Relaxed point defects in OsCa15O16 (Cmcm)

Each is one defect in a periodic cell, named by the atoms that it adds and removes. Nearby atoms may have rearranged, and its site needn't be the most stable one. Unless it was free, the lattice is the bulk crystal's, which may come from another functional.

Ca in place of one O atom (Ca31O31Os2, charge -3, atomic moments summing to 1.1 μB), loosely relaxed in r2SCAN:
64
Lattice="0 0 -9.4952 -6.7192 -6.7159 0 -6.7192 6.7159 0" pbc="T T T"
O -10.119 -1.621 -9.471
O -3.316 -1.618 -9.471
Ca -8.376 0.048 -9.463
Ca -5.061 0.047 -9.462
O -6.718 1.675 -9.464
Ca -8.487 -3.218 -9.44
Ca -4.95 -3.217 -9.443
O -9.945 1.764 -9.44
O -3.492 1.764 -9.438
Ca -8.34 3.403 -9.419
Ca -5.097 3.402 -9.419
Ca -11.541 0.138 -9.273
Ca -1.893 0.137 -9.264
O -6.719 4.955 -9.266
Os -6.712 -4.944 -8.424
Ca -6.72 -1.765 -7.124
O -8.398 0.015 -7.109
O -5.042 0.015 -7.108
Ca -10.183 1.726 -7.083
Ca -6.72 1.68 -7.112
Ca -3.257 1.726 -7.081
O -8.405 3.354 -7.095
O -5.036 3.356 -7.098
Ca -6.72 5.354 -7.141
O -8.503 -3.214 -7.025
O -4.94 -3.216 -7.026
Ca -10.078 -1.665 -7.042
Ca -3.363 -1.668 -7.04
O -11.555 -0.071 -6.936
O -1.89 -0.075 -6.933
O -6.713 5.225 -4.967
Ca -8.488 3.269 -4.861
Ca -4.948 3.273 -4.864
Ca -8.417 -0.033 -4.751
Ca -5.02 -0.033 -4.75
O -6.719 1.537 -4.8
Ca -8.351 -3.376 -4.728
Ca -5.087 -3.376 -4.728
O -10.073 -1.696 -4.675
O -6.719 -1.684 -4.715
O -3.365 -1.699 -4.675
O -10.083 1.686 -4.692
O -3.354 1.686 -4.689
Ca -11.79 0.102 -4.642
Ca -1.646 0.102 -4.644
O -6.719 -4.988 -4.374
Os -6.72 4.367 -3.269
Ca -10.202 -1.612 -2.363
Ca -3.237 -1.614 -2.364
O -8.413 0.009 -2.362
O -5.025 0.009 -2.363
Ca -6.719 1.623 -2.38
O -8.465 -3.222 -2.327
O -4.974 -3.222 -2.329
Ca -6.719 -1.612 -2.343
Ca -10.014 1.786 -2.306
Ca -3.423 1.786 -2.307
O -8.294 3.271 -2.253
O -5.145 3.272 -2.253
O -11.562 0.269 -2.221
O -1.877 0.268 -2.218
Ca -6.719 -4.739 -2.14
Ca -6.72 6.065 -1.6
O -6.719 -1.544 -0.002

Ca in place of one O atom (Ca31O31Os2, charge -5, atomic moments summing to 0.8 μB), relaxed in r2SCAN:
64
Lattice="0 0 -9.4952 -6.7192 -6.7159 0 -6.7192 6.7159 0" pbc="T T T"
O -10.101 -1.643 -9.464
O -3.339 -1.64 -9.468
O -6.72 -1.548 -9.472
Ca -8.383 0.039 -9.462
Ca -5.055 0.038 -9.463
O -6.719 1.666 -9.466
Ca -8.46 -3.254 -9.405
Ca -4.977 -3.256 -9.405
O -9.924 1.762 -9.416
O -3.514 1.762 -9.416
Ca -8.346 3.408 -9.426
Ca -5.092 3.408 -9.425
Ca -1.928 0.148 -9.278
Ca -11.508 0.151 -9.288
O -6.72 4.926 -9.28
Os -6.717 -5.053 -8.761
Ca -6.72 5.428 -7.171
Ca -6.72 -1.781 -7.105
O -8.388 0.026 -7.105
O -5.052 0.026 -7.106
Ca -10.194 1.749 -7.061
Ca -6.719 1.699 -7.111
Ca -3.246 1.75 -7.061
O -8.413 3.353 -7.102
O -5.028 3.355 -7.104
O -8.527 -3.172 -6.967
O -4.917 -3.176 -6.968
Ca -3.353 -1.653 -7.044
Ca -10.089 -1.649 -7.044
O -11.546 -0.036 -6.925
O -1.9 -0.04 -6.922
O -6.715 5.181 -5.044
O -6.719 1.536 -4.809
Ca -8.443 3.332 -4.834
Ca -4.991 3.335 -4.836
Ca -8.359 -3.381 -4.711
Ca -5.08 -3.382 -4.711
O -10.049 -1.68 -4.68
O -6.719 -1.676 -4.702
O -3.388 -1.685 -4.682
Ca -8.423 -0.018 -4.742
Ca -5.014 -0.018 -4.742
O -10.073 1.696 -4.686
O -3.364 1.695 -4.684
Ca -11.808 0.038 -4.616
Ca -1.627 0.039 -4.618
O -6.719 -5.003 -4.433
Os -6.718 4.397 -3.219
Ca -10.232 -1.643 -2.365
Ca -3.208 -1.643 -2.365
O -8.395 0.008 -2.355
O -5.042 0.008 -2.357
Ca -6.718 1.668 -2.385
O -8.461 -3.213 -2.34
O -4.977 -3.213 -2.341
Ca -6.719 -1.623 -2.331
Ca -10.033 1.776 -2.305
Ca -3.403 1.775 -2.305
Ca -6.72 -4.75 -2.168
O -11.536 0.244 -2.239
O -1.901 0.243 -2.238
O -8.376 3.24 -2.23
O -5.06 3.24 -2.231
Ca -6.719 6.111 -1.571

Os in place of one O atom (Ca30O31Os3, charge +2), loosely relaxed in r2SCAN:
64
Lattice="0 0 -9.4952 -6.7192 -6.7159 0 -6.7192 6.7159 0" pbc="T T T"
O -6.687 -1.543 -9.492
Ca -5.018 -0.01 -9.489
Ca -8.407 0.122 -9.483
O -10.133 1.678 -9.494
O -6.657 1.682 -9.483
O -3.473 -1.816 -9.449
O -10.212 -1.549 -9.437
Os -7.602 -5.072 -9.067
Os -6.73 -5.044 -7.124
O -5.235 -3.547 -7.077
Ca -10.085 -1.657 -7.08
Ca -6.711 -1.666 -7.109
Ca -3.336 -1.673 -7.096
O -8.421 0.004 -7.123
O -4.962 0.013 -7.133
O -11.955 0.172 -7.066
Ca -10.108 1.68 -7.105
Ca -6.683 1.684 -7.1
Ca -3.249 1.686 -7.067
O -8.403 3.376 -7.128
O -4.989 3.374 -7.131
Ca -6.714 5.033 -7.107
O -8.311 -3.351 -7.012
O -1.574 0 -6.983
O -6.709 -5.038 -4.822
O -3.37 -1.705 -4.773
O -10.099 -1.647 -4.764
Ca -5.048 -3.365 -4.737
Ca -8.39 -3.325 -4.724
O -6.692 -1.653 -4.748
Ca -11.791 -0.013 -4.7
Ca -8.39 0.024 -4.736
Ca -5.018 0.025 -4.749
Ca -1.653 -0.04 -4.71
O -10.089 1.681 -4.731
O -6.701 1.688 -4.742
O -3.323 1.688 -4.719
Ca -8.365 3.365 -4.709
Ca -5.044 3.372 -4.71
O -6.703 5.028 -4.664
Ca -6.728 -5.068 -2.451
O -5.062 -3.39 -2.383
O -8.406 -3.307 -2.392
Ca -3.384 -1.744 -2.447
Ca -10.183 -1.621 -2.425
Ca -6.684 -1.619 -2.406
O -1.603 -0.122 -2.444
O -11.853 -0.041 -2.38
O -4.962 0.033 -2.352
Ca -10.095 1.673 -2.371
Ca -6.694 1.733 -2.377
Ca -3.302 1.688 -2.399
O -5.041 3.387 -2.351
Os -6.687 4.989 -2.394
O -8.418 0.012 -2.345
O -8.346 3.406 -2.35
Ca -1.717 -0.592 -0.289
Ca -8.483 -2.816 -0.173
O -6.664 4.877 -0.087
Ca -5.113 -3.378 0.001
Ca -11.856 -0.015 -0.033
O -2.908 1.655 -0.049
Ca -8.391 3.242 -0.004
Ca -5.037 3.375 -0.015

Os in place of one O atom (Ca30O31Os3, charge -2), loosely relaxed in r2SCAN:
64
Lattice="0 0 -9.4952 -6.7192 -6.7159 0 -6.7192 6.7159 0" pbc="T T T"
O -10.093 -1.671 -9.465
O -3.363 -1.672 -9.468
Ca -8.401 0.02 -9.489
Ca -5.056 0.021 -9.49
O -6.729 1.693 -9.493
Os -6.726 -5.024 -9.38
Ca -6.729 5.131 -7.155
O -8.404 -3.359 -7.059
O -5.059 -3.361 -7.06
Ca -6.73 -1.763 -7.145
Ca -10.093 -1.67 -7.093
Ca -3.364 -1.672 -7.092
O -11.792 0.006 -7.055
O -8.421 0.003 -7.112
O -5.036 0 -7.114
O -1.671 0.006 -7.056
Ca -10.192 1.677 -7.15
Ca -6.727 1.688 -7.118
Ca -3.271 1.68 -7.15
O -8.401 3.387 -7.118
O -5.058 3.39 -7.118
Os -6.735 -5.029 -6.949
Ca -8.368 -3.399 -4.754
Ca -5.091 -3.399 -4.754
O -10.097 -1.672 -4.76
O -3.359 -1.676 -4.76
Ca -8.415 0 -4.751
Ca -5.039 -0.001 -4.751
O -6.729 -1.664 -4.745
Ca -11.837 0.023 -4.73
Ca -1.623 0.022 -4.73
O -10.082 1.681 -4.73
O -6.727 1.688 -4.748
O -3.375 1.679 -4.731
Ca -8.393 3.382 -4.726
Ca -5.061 3.384 -4.726
O -6.729 5.027 -4.695
O -6.732 -5.033 -4.541
O -8.484 -3.305 -2.421
O -4.977 -3.307 -2.422
Ca -10.131 -1.685 -2.416
Ca -6.729 -1.71 -2.356
Ca -3.327 -1.689 -2.414
O -11.8 -0.125 -2.423
O -1.66 -0.124 -2.421
O -8.421 0.016 -2.38
O -5.035 0.014 -2.38
Ca -10.131 1.669 -2.353
Ca -6.726 1.721 -2.376
Ca -3.325 1.666 -2.355
O -8.371 3.384 -2.38
O -5.084 3.385 -2.381
Os -6.729 4.988 -2.398
Ca -6.73 -5.094 -2.283
Ca -11.725 -0.143 -0.079
Ca -1.733 -0.139 -0.075
O -6.729 4.944 -0.098
Ca -8.506 -3.261 -0.026
Ca -4.954 -3.255 -0.022
O -6.729 -1.558 -0.001
O -9.974 1.69 -0.015
O -3.484 1.691 -0.015
Ca -8.381 3.361 -0.027
Ca -5.077 3.361 -0.027

Os in place of one O atom (Ca30O31Os3, charge -4), loosely relaxed in r2SCAN:
64
Lattice="0 0 -9.4952 -6.7192 -6.7159 0 -6.7192 6.7159 0" pbc="T T T"
Ca -11.802 -0.019 -9.483
Ca -8.425 0.03 -9.49
Os -6.95 -4.831 -8.734
Ca -6.737 -1.844 -7.212
O -5.081 0.043 -7.159
Ca -3.197 1.682 -7.219
O -4.892 -3.118 -7.14
Ca -10.1 -1.669 -7.123
Ca -3.375 -1.666 -7.14
O -11.621 -0.151 -7.088
O -1.922 -0.159 -7.135
O -8.406 0.026 -7.137
Ca -10.218 1.72 -7.113
Ca -6.725 1.687 -7.144
O -8.383 3.361 -7.124
O -5.086 3.377 -7.134
Ca -6.772 5.174 -7.12
O -8.58 -3.187 -7.024
Os -6.273 -5.495 -6.55
Ca -5.059 -3.435 -4.858
Ca -8.405 -3.363 -4.786
O -6.72 -1.676 -4.77
Ca -8.396 -0.013 -4.789
Ca -5.019 -0.027 -4.824
Ca -1.599 -0.011 -4.831
O -6.708 1.67 -4.756
O -3.371 1.671 -4.753
Ca -5.045 3.354 -4.77
O -10.082 -1.693 -4.716
O -3.347 -1.693 -4.747
O -9.985 1.668 -4.671
Ca -8.389 3.374 -4.75
O -6.789 -4.982 -4.584
Ca -11.755 -0.081 -4.633
O -6.713 4.947 -4.598
O -4.996 -3.351 -2.441
O -8.471 -3.319 -2.444
Ca -10.143 -1.678 -2.38
Ca -6.716 -1.711 -2.399
Ca -3.324 -1.687 -2.434
O -1.642 -0.097 -2.431
O -8.415 0.012 -2.395
O -5.039 0.012 -2.43
Ca -10.099 1.685 -2.373
Ca -6.718 1.712 -2.396
Ca -3.329 1.653 -2.396
O -8.348 3.391 -2.385
O -5.093 3.389 -2.397
Os -6.733 5.005 -2.358
Ca -6.744 -5.077 -2.303
O -11.823 -0.06 -2.328
Ca -8.5 -3.268 -0.065
O -3.379 -1.666 -0.092
O -6.752 -1.522 -0.085
O -3.535 1.719 -0.099
O -6.746 5.002 -0.067
Ca -4.993 -3.293 -0.002
O -10.128 -1.639 -0.031
Ca -1.731 -0.085 -0.032
Ca -5.058 0.016 -0.011
O -10.025 1.701 -0.045
O -6.753 1.712 -0.036
Ca -8.397 3.389 -0.022
Ca -5.099 3.4 -0.031

Os in place of one O atom (Ca30O31Os3, charge +1, atomic moments summing to 1 μB), loosely relaxed in r2SCAN:
64
Lattice="0 0 -9.4952 -6.7192 -6.7159 0 -6.7192 6.7159 0" pbc="T T T"
Ca -5.119 -3.381 -9.478
O -3.484 -1.815 -9.454
Ca -5.012 0.002 -9.487
Ca -8.41 0.11 -9.483
O -6.671 1.685 -9.485
O -10.223 -1.542 -9.447
Os -7.527 -5.05 -9.118
Os -6.668 -5.055 -7.074
O -5.173 -3.503 -7.065
Ca -10.097 -1.651 -7.08
Ca -6.719 -1.693 -7.113
Ca -3.355 -1.684 -7.094
O -8.415 0.01 -7.123
O -4.979 0.013 -7.132
O -11.892 0.122 -7.055
Ca -10.113 1.679 -7.106
Ca -6.683 1.684 -7.104
Ca -3.214 1.685 -7.117
O -8.398 3.372 -7.127
O -5.007 3.373 -7.129
Ca -6.719 5.057 -7.114
O -8.366 -3.299 -7.039
O -1.613 -0.041 -7.013
O -10.098 -1.653 -4.752
O -3.369 -1.703 -4.761
Ca -5.013 0.023 -4.758
O -6.7 -5.036 -4.748
Ca -5.053 -3.371 -4.739
Ca -8.381 -3.341 -4.748
O -6.695 -1.65 -4.743
Ca -11.799 -0.013 -4.701
Ca -8.393 0.016 -4.743
Ca -1.641 -0.03 -4.728
O -10.079 1.681 -4.725
O -6.703 1.684 -4.743
O -3.324 1.686 -4.73
Ca -8.364 3.371 -4.711
Ca -5.043 3.368 -4.717
O -6.703 5.023 -4.669
Ca -6.726 -5.078 -2.441
O -5.051 -3.381 -2.381
O -8.416 -3.304 -2.398
Ca -3.375 -1.737 -2.438
Ca -10.18 -1.632 -2.421
Ca -6.693 -1.63 -2.4
O -1.61 -0.129 -2.446
O -11.844 -0.048 -2.376
O -8.416 0.015 -2.353
O -4.975 0.029 -2.359
Ca -10.094 1.673 -2.371
Ca -6.696 1.736 -2.377
Ca -3.303 1.681 -2.392
O -8.349 3.398 -2.357
O -5.043 3.382 -2.355
Os -6.693 4.984 -2.392
Ca -1.731 -0.545 -0.254
Ca -8.501 -2.849 -0.14
O -6.673 4.877 -0.094
O -6.693 -1.527 -0.004
Ca -11.869 -0.007 -0.023
O -10.116 1.681 -0.004
O -2.963 1.657 -0.049
Ca -8.397 3.265 -0.007
Ca -5.035 3.37 -0.012

Os in place of one O atom (Ca30O31Os3, charge -1, atomic moments summing to 0.9 μB), loosely relaxed in r2SCAN:
64
Lattice="0 0 -9.4952 -6.7192 -6.7159 0 -6.7192 6.7159 0" pbc="T T T"
O -10.093 -1.673 -9.459
O -3.362 -1.674 -9.462
Ca -8.391 0.019 -9.488
Ca -5.064 0.021 -9.489
O -6.728 1.689 -9.489
Os -6.722 -5.029 -9.343
Ca -6.729 5.115 -7.152
O -8.384 -3.386 -7.057
O -5.081 -3.39 -7.056
Ca -6.73 -1.752 -7.144
Ca -10.094 -1.669 -7.089
Ca -3.364 -1.672 -7.088
O -8.422 -0.005 -7.112
O -5.034 -0.006 -7.113
Ca -10.169 1.676 -7.143
Ca -6.729 1.688 -7.114
Ca -3.293 1.68 -7.142
O -8.405 3.392 -7.115
O -5.054 3.393 -7.116
Os -6.733 -5.034 -7.006
O -11.816 0.032 -7.05
O -1.647 0.034 -7.049
Ca -8.386 -3.383 -4.751
O -10.094 -1.676 -4.757
O -3.362 -1.677 -4.757
Ca -5.071 -3.384 -4.749
O -6.728 -1.671 -4.747
Ca -11.814 0.003 -4.726
Ca -8.41 0.004 -4.749
Ca -5.045 0.004 -4.749
Ca -1.645 0.003 -4.724
O -10.084 1.681 -4.727
O -6.728 1.686 -4.745
O -3.372 1.68 -4.728
Ca -8.387 3.38 -4.722
Ca -5.069 3.382 -4.722
O -6.729 5.035 -4.687
O -6.731 -5.039 -4.636
Ca -6.73 -5.1 -2.372
O -8.453 -3.324 -2.408
O -5.005 -3.324 -2.408
Ca -10.127 -1.687 -2.415
Ca -6.728 -1.688 -2.363
Ca -3.33 -1.688 -2.412
O -11.806 -0.106 -2.415
O -1.653 -0.103 -2.41
O -8.424 0.014 -2.378
O -5.032 0.013 -2.378
Ca -10.116 1.67 -2.353
Ca -6.728 1.725 -2.374
Ca -3.342 1.67 -2.357
O -8.369 3.397 -2.376
O -5.089 3.398 -2.377
Os -6.73 5.002 -2.391
Ca -11.701 -0.148 -0.078
Ca -1.76 -0.141 -0.07
O -6.731 4.965 -0.093
Ca -8.532 -3.259 -0.022
Ca -4.927 -3.254 -0.019
O -6.727 -1.589 -0.007
O -9.976 1.688 -0.012
O -3.479 1.689 -0.013
Ca -8.372 3.358 -0.025
Ca -5.086 3.359 -0.026

Os in place of one O atom (Ca30O31Os3, charge -3, atomic moments summing to 0.8 μB), relaxed in r2SCAN:
64
Lattice="0 0 -9.4952 -6.7192 -6.7159 0 -6.7192 6.7159 0" pbc="T T T"
Ca -8.414 0.035 -9.493
Os -6.853 -4.8 -8.664
O -4.88 -3.109 -7.153
Ca -6.735 -1.827 -7.209
O -5.085 0.042 -7.16
Ca -3.228 1.678 -7.196
Ca -10.102 -1.673 -7.116
Ca -3.375 -1.663 -7.139
O -11.628 -0.158 -7.074
O -1.922 -0.161 -7.128
O -8.414 0.022 -7.142
Ca -10.207 1.727 -7.136
Ca -6.731 1.682 -7.144
O -8.383 3.358 -7.128
O -5.09 3.374 -7.135
Ca -6.778 5.144 -7.126
O -8.591 -3.192 -7.036
Os -6.293 -5.514 -6.547
Ca -5.054 -3.413 -4.86
Ca -8.421 -3.354 -4.786
O -6.727 -1.681 -4.777
Ca -8.398 -0.01 -4.794
Ca -5.029 -0.026 -4.821
Ca -1.633 -0.028 -4.815
O -6.717 1.668 -4.756
Ca -5.054 3.344 -4.769
Ca -8.397 3.364 -4.751
O -10.093 -1.692 -4.711
O -3.352 -1.694 -4.74
O -10.019 1.659 -4.688
O -3.373 1.667 -4.748
O -6.797 -5.001 -4.605
Ca -11.754 -0.106 -4.617
O -6.722 4.956 -4.616
O -5.014 -3.358 -2.432
O -8.46 -3.327 -2.424
Ca -10.136 -1.683 -2.379
Ca -6.717 -1.7 -2.414
Ca -3.32 -1.681 -2.435
O -1.639 -0.086 -2.416
O -8.42 0.01 -2.399
O -5.037 0.013 -2.423
Ca -10.092 1.689 -2.379
Ca -6.721 1.712 -2.398
Ca -3.338 1.658 -2.397
O -8.346 3.398 -2.389
O -5.093 3.392 -2.396
Os -6.729 5.01 -2.364
Ca -6.748 -5.077 -2.334
O -11.821 -0.056 -2.333
O -3.358 -1.654 -0.089
O -6.75 -1.558 -0.097
O -10.017 1.703 -0.056
O -3.501 1.718 -0.089
O -6.74 5.014 -0.075
Ca -8.531 -3.255 -0.041
Ca -4.954 -3.263 -0.028
O -10.126 -1.642 -0.028
Ca -1.721 -0.061 -0.019
Ca -11.787 -0.026 -0.002
Ca -5.059 0.023 -0.01
O -6.744 1.706 -0.037
Ca -8.385 3.39 -0.027
Ca -5.103 3.391 -0.029
